Relaxed structures: Im-3m Mo(110) on P-421c Pd4Se(100)

13 cells of Mo(110) on 3 of Pd4Se(100), with [1-13] along [010]; the film is strained by +1.2% and −2.9% in the plane and +0.6% along its normal. The learned potential PET-MAD placed the film on the substrate, for up to three pairs of terminations. DFT then relaxed up to 6 Å on each side of the interface, with the rest of the substrate held and the rest of the film rigid, and the same atoms of each slab alone.

The interface (Mo78Pd60Se15), relaxed in r2SCAN+rVV10:
153
Lattice="5.255 0 0 0 17.0317 0 0 0 38.4" pbc="T T F"
Se 2.663 2.848 6.609
Se 2.663 8.525 6.609
Se 2.663 14.202 6.609
Pd 3.904 4.776 7.458
Pd 3.904 10.453 7.458
Pd 3.904 16.13 7.458
Pd 4.542 1.968 7.873
Pd 4.542 7.645 7.873
Pd 4.542 13.323 7.873
Pd 1.958 0.989 8.06
Pd 1.958 6.666 8.06
Pd 1.958 12.344 8.06
Pd 1.343 3.781 8.431
Pd 1.343 9.458 8.431
Pd 1.343 15.136 8.431
Se 0.043 0.04 9.229
Se 0.043 5.717 9.229
Se 0.043 11.395 9.229
Pd 3.79 3.745 9.974
Pd 3.79 9.422 9.974
Pd 3.79 15.1 9.974
Pd 3.337 0.883 10.513
Pd 3.337 6.561 10.513
Pd 3.337 12.238 10.513
Pd 0.687 1.99 10.656
Pd 0.687 7.667 10.656
Pd 0.687 13.345 10.656
Pd 1.206 4.79 11.182
Pd 1.206 10.468 11.182
Pd 1.206 16.145 11.182
Se 2.627 2.839 11.89
Se 2.627 8.516 11.89
Se 2.627 14.193 11.89
Pd 4.037 4.797 12.564
Pd 4.037 10.474 12.564
Pd 4.037 16.152 12.564
Pd 4.581 1.958 13.107
Pd 4.581 7.636 13.107
Pd 4.581 13.313 13.107
Pd 1.953 0.88 13.3
Pd 1.953 6.557 13.3
Pd 1.953 12.235 13.3
Pd 1.389 3.708 13.824
Pd 1.416 9.376 13.826
Pd 1.381 15.081 13.845
Se 5.22 0.063 14.444
Se 0.017 5.756 14.501
Se 5.206 11.339 14.518
Pd 3.895 14.993 15.044
Pd 3.877 3.797 15.09
Pd 3.847 9.366 15.296
Pd 3.283 6.422 15.843
Pd 3.255 12.176 15.852
Pd 3.225 0.411 16.01
Pd 0.426 1.889 16.118
Pd 0.651 7.608 16.054
Pd 0.556 13.206 16.075
Pd 1.048 4.687 16.426
Pd 1.231 10.417 16.364
Pd 0.792 16.122 16.487
Se 2.656 2.646 16.69
Se 2.523 14.381 16.808
Se 2.675 8.38 17.227
Pd 4.523 7.079 18.467
Pd 3.196 10.434 18.501
Pd 4.102 1.695 18.578
Pd 4.323 4.45 18.55
Pd 1.894 6.144 18.559
Pd 0.794 11.981 18.641
Pd 3.538 13.117 18.647
Pd 3.746 15.959 18.577
Pd 1.368 0.564 18.672
Pd 0.488 9.327 18.669
Pd 1.638 3.336 18.755
Pd 1.016 14.734 18.789
Mo 0.747 4.915 20.741
Mo 3.561 6.161 20.721
Mo 1.149 7.552 20.733
Mo 3.962 8.8 20.708
Mo 4.421 11.443 20.745
Mo 2.853 0.937 20.809
Mo 0.378 2.249 20.767
Mo 3.258 3.529 20.81
Mo 1.634 10.198 20.774
Mo 1.991 12.81 20.815
Mo 4.775 14.067 20.804
Mo 5.246 16.673 20.758
Mo 2.43 15.405 20.854
Mo 5.012 6.864 22.944
Mo 1.387 0.318 23.009
Mo 4.228 1.609 23.006
Mo 1.787 2.931 22.988
Mo 4.616 4.243 22.978
Mo 2.179 5.558 22.967
Mo 2.59 8.167 22.96
Mo 0.158 9.48 22.952
Mo 3.006 10.78 22.987
Mo 0.576 12.103 22.991
Mo 3.414 13.401 23.016
Mo 0.974 14.728 23.012
Mo 3.819 16.026 23.025
Mo 2.799 0.972 25.232
Mo 0.369 2.285 25.23
Mo 3.198 3.596 25.217
Mo 0.768 4.91 25.215
Mo 3.6 6.207 25.213
Mo 1.176 7.52 25.213
Mo 4.013 8.816 25.211
Mo 1.588 10.129 25.221
Mo 4.422 11.43 25.222
Mo 1.994 12.748 25.226
Mo 4.824 14.056 25.24
Mo 2.397 15.376 25.233
Mo 5.227 16.69 25.235
Mo 1.383 0.311 27.466
Mo 4.212 1.621 27.466
Mo 1.787 2.931 27.466
Mo 4.617 4.241 27.466
Mo 2.191 5.551 27.466
Mo 5.021 6.862 27.466
Mo 2.595 8.172 27.466
Mo 0.17 9.482 27.466
Mo 3 10.792 27.466
Mo 0.574 12.102 27.466
Mo 3.404 13.412 27.466
Mo 0.978 14.722 27.466
Mo 3.808 16.032 27.466
Mo 2.8 0.967 29.702
Mo 0.374 2.277 29.702
Mo 3.204 3.587 29.702
Mo 0.779 4.897 29.702
Mo 3.608 6.208 29.702
Mo 1.183 7.518 29.702
Mo 4.012 8.828 29.702
Mo 1.587 10.138 29.702
Mo 4.417 11.448 29.702
Mo 1.991 12.758 29.702
Mo 4.821 14.068 29.702
Mo 2.396 15.378 29.702
Mo 5.225 16.689 29.702
Mo 1.385 0.31 31.849
Mo 4.215 1.62 31.849
Mo 1.79 2.93 31.849
Mo 4.619 4.241 31.849
Mo 2.194 5.551 31.849
Mo 5.024 6.861 31.849
Mo 2.598 8.171 31.849
Mo 0.173 9.481 31.849
Mo 3.002 10.791 31.849
Mo 0.577 12.101 31.849
Mo 3.407 13.412 31.849
Mo 0.981 14.722 31.849
Mo 3.811 16.032 31.849

The strained slab of Im-3m Mo(110) alone (Mo78), relaxed in r2SCAN+rVV10:
78
Lattice="5.255 0 0 0 17.0317 0 0 0 24" pbc="T T F"
Mo 2.806 0.948 6.468
Mo 0.381 2.258 6.468
Mo 3.21 3.568 6.468
Mo 0.785 4.879 6.468
Mo 3.615 6.189 6.468
Mo 1.189 7.499 6.468
Mo 4.019 8.809 6.468
Mo 1.593 10.119 6.468
Mo 4.423 11.429 6.468
Mo 1.998 12.739 6.468
Mo 4.827 14.05 6.468
Mo 2.402 15.36 6.468
Mo 5.231 16.67 6.468
Mo 1.391 0.293 8.61
Mo 4.221 1.603 8.61
Mo 1.796 2.913 8.61
Mo 4.625 4.223 8.61
Mo 2.2 5.534 8.61
Mo 5.03 6.844 8.61
Mo 2.604 8.154 8.61
Mo 0.179 9.464 8.61
Mo 3.008 10.774 8.61
Mo 0.583 12.084 8.61
Mo 3.413 13.394 8.61
Mo 0.987 14.704 8.61
Mo 3.817 16.015 8.61
Mo 2.806 0.948 10.862
Mo 0.381 2.258 10.862
Mo 3.211 3.568 10.862
Mo 0.785 4.878 10.862
Mo 3.615 6.189 10.862
Mo 1.189 7.499 10.862
Mo 4.019 8.809 10.862
Mo 1.594 10.119 10.862
Mo 4.423 11.429 10.862
Mo 1.998 12.739 10.862
Mo 4.827 14.049 10.862
Mo 2.402 15.36 10.862
Mo 5.232 16.67 10.862
Mo 1.391 0.293 13.112
Mo 4.221 1.603 13.112
Mo 1.795 2.913 13.112
Mo 4.625 4.224 13.112
Mo 2.199 5.534 13.112
Mo 5.029 6.844 13.112
Mo 2.604 8.154 13.112
Mo 0.178 9.464 13.112
Mo 3.008 10.774 13.112
Mo 0.583 12.084 13.112
Mo 3.412 13.395 13.112
Mo 0.987 14.705 13.112
Mo 3.816 16.015 13.112
Mo 2.808 0.95 15.347
Mo 0.383 2.26 15.347
Mo 3.212 3.57 15.347
Mo 0.787 4.88 15.347
Mo 3.616 6.19 15.347
Mo 1.191 7.5 15.347
Mo 4.021 8.81 15.347
Mo 1.595 10.12 15.347
Mo 4.425 11.431 15.347
Mo 2 12.741 15.347
Mo 4.829 14.051 15.347
Mo 2.404 15.361 15.347
Mo 5.233 16.671 15.347
Mo 1.394 0.293 17.494
Mo 4.223 1.603 17.494
Mo 1.798 2.913 17.494
Mo 4.628 4.223 17.494
Mo 2.202 5.533 17.494
Mo 5.032 6.843 17.494
Mo 2.606 8.153 17.494
Mo 0.181 9.463 17.494
Mo 3.011 10.774 17.494
Mo 0.585 12.084 17.494
Mo 3.415 13.394 17.494
Mo 0.989 14.704 17.494
Mo 3.819 16.014 17.494

The interface (Mo78Pd60Se15), relaxed in r2SCAN+rVV10:
153
Lattice="5.255 0 0 0 17.0317 0 0 0 38.4" pbc="T T F"
Pd 3.844 4.692 6.744
Pd 3.844 10.369 6.744
Pd 3.844 16.046 6.744
Pd 4.522 2.062 7.294
Pd 4.522 7.739 7.294
Pd 4.522 13.416 7.294
Pd 2.035 1.083 7.449
Pd 2.035 6.76 7.449
Pd 2.035 12.438 7.449
Pd 1.436 3.743 7.711
Pd 1.436 9.42 7.711
Pd 1.436 15.097 7.711
Se 0.074 5.673 8.328
Se 0.074 11.35 8.328
Se 0.074 17.027 8.328
Pd 3.772 3.767 9.257
Pd 3.772 9.444 9.257
Pd 3.772 15.121 9.257
Pd 3.406 0.884 9.785
Pd 3.406 6.561 9.785
Pd 3.406 12.239 9.785
Pd 0.714 1.993 9.899
Pd 0.714 7.67 9.899
Pd 0.714 13.347 9.899
Pd 1.185 4.824 10.41
Pd 1.185 10.501 10.41
Pd 1.185 16.178 10.41
Se 2.608 2.839 11.153
Se 2.608 8.516 11.153
Se 2.608 14.193 11.153
Pd 4.037 4.797 11.81
Pd 4.037 10.474 11.81
Pd 4.037 16.152 11.81
Pd 4.581 1.958 12.353
Pd 4.581 7.636 12.353
Pd 4.581 13.313 12.353
Pd 1.953 0.88 12.545
Pd 1.953 6.557 12.545
Pd 1.953 12.235 12.545
Pd 1.41 3.719 13.089
Pd 1.41 9.396 13.089
Pd 1.41 15.073 13.089
Se 0.008 0.023 13.784
Se 0.018 5.678 13.779
Se 0.029 11.361 13.774
Pd 3.873 9.39 14.392
Pd 3.875 15.076 14.353
Pd 3.883 3.735 14.476
Pd 3.278 12.348 14.844
Pd 3.29 0.945 14.916
Pd 3.275 6.521 14.941
Pd 0.635 7.642 15.241
Pd 0.661 1.913 15.308
Pd 0.615 13.276 15.325
Pd 1.454 10.484 15.721
Pd 1.34 16.169 15.738
Pd 1.228 4.771 15.77
Se 2.676 8.455 16.292
Se 2.625 14.149 16.34
Se 2.654 2.824 16.396
Pd 4.254 10.701 16.708
Pd 4.109 16.107 16.781
Pd 3.958 4.97 17.121
Pd 1.681 1.048 18.138
Pd 0.027 8.618 18.35
Pd 2.263 12.535 18.338
Pd 4.09 2.668 18.533
Pd 1.469 3.827 18.483
Se 0.465 6.112 18.454
Pd 2.892 7.125 18.463
Pd 2.532 9.798 18.504
Pd 4.735 14.014 18.468
Pd 2.055 15.305 18.51
Se 4.689 0.236 18.71
Se 5.23 11.502 18.695
Mo 3.064 0.561 20.634
Mo 5.043 4.47 20.61
Mo 4.661 7.107 20.632
Mo 4.26 9.701 20.64
Mo 1.109 13.686 20.627
Mo 0.671 16.26 20.645
Mo 0.353 1.911 20.663
Mo 2.688 3.162 20.736
Mo 2.248 5.733 20.687
Mo 1.826 8.393 20.657
Mo 1.492 11.02 20.691
Mo 3.885 12.384 20.663
Mo 3.484 14.947 20.701
Mo 1.66 1.181 22.884
Mo 4.091 2.503 22.874
Mo 1.234 3.807 22.882
Mo 3.675 5.131 22.87
Mo 0.838 6.423 22.854
Mo 3.263 7.741 22.863
Mo 0.433 9.048 22.864
Mo 2.876 10.361 22.866
Mo 0.046 11.675 22.867
Mo 2.472 12.984 22.881
Mo 4.914 14.302 22.871
Mo 2.081 15.603 22.876
Mo 4.505 16.925 22.869
Mo 3.081 0.538 25.109
Mo 0.248 1.841 25.112
Mo 2.674 3.155 25.121
Mo 5.096 4.465 25.111
Mo 2.261 5.769 25.106
Mo 4.686 7.084 25.113
Mo 1.857 8.386 25.101
Mo 4.28 9.702 25.102
Mo 1.454 11.007 25.11
Mo 3.884 12.324 25.108
Mo 1.057 13.63 25.105
Mo 3.483 14.95 25.109
Mo 0.655 16.251 25.115
Mo 1.66 1.186 27.352
Mo 4.086 2.496 27.352
Mo 1.256 3.806 27.352
Mo 3.681 5.116 27.352
Mo 0.852 6.426 27.352
Mo 3.277 7.736 27.352
Mo 0.447 9.046 27.352
Mo 2.873 10.357 27.352
Mo 0.043 11.667 27.352
Mo 2.469 12.977 27.352
Mo 4.894 14.287 27.352
Mo 2.064 15.597 27.352
Mo 4.49 16.907 27.352
Mo 3.077 0.529 29.587
Mo 0.248 1.84 29.587
Mo 2.673 3.15 29.587
Mo 5.098 4.46 29.587
Mo 2.269 5.77 29.587
Mo 4.694 7.08 29.587
Mo 1.864 8.39 29.587
Mo 4.29 9.7 29.587
Mo 1.46 11.011 29.587
Mo 3.886 12.321 29.587
Mo 1.056 13.631 29.587
Mo 3.481 14.941 29.587
Mo 0.652 16.251 29.587
Mo 1.663 1.186 31.734
Mo 4.088 2.496 31.734
Mo 1.259 3.806 31.734
Mo 3.684 5.117 31.734
Mo 0.854 6.427 31.734
Mo 3.28 7.737 31.734
Mo 0.45 9.047 31.734
Mo 2.876 10.357 31.734
Mo 0.046 11.667 31.734
Mo 2.471 12.977 31.734
Mo 4.897 14.287 31.734
Mo 2.067 15.598 31.734
Mo 4.493 16.908 31.734
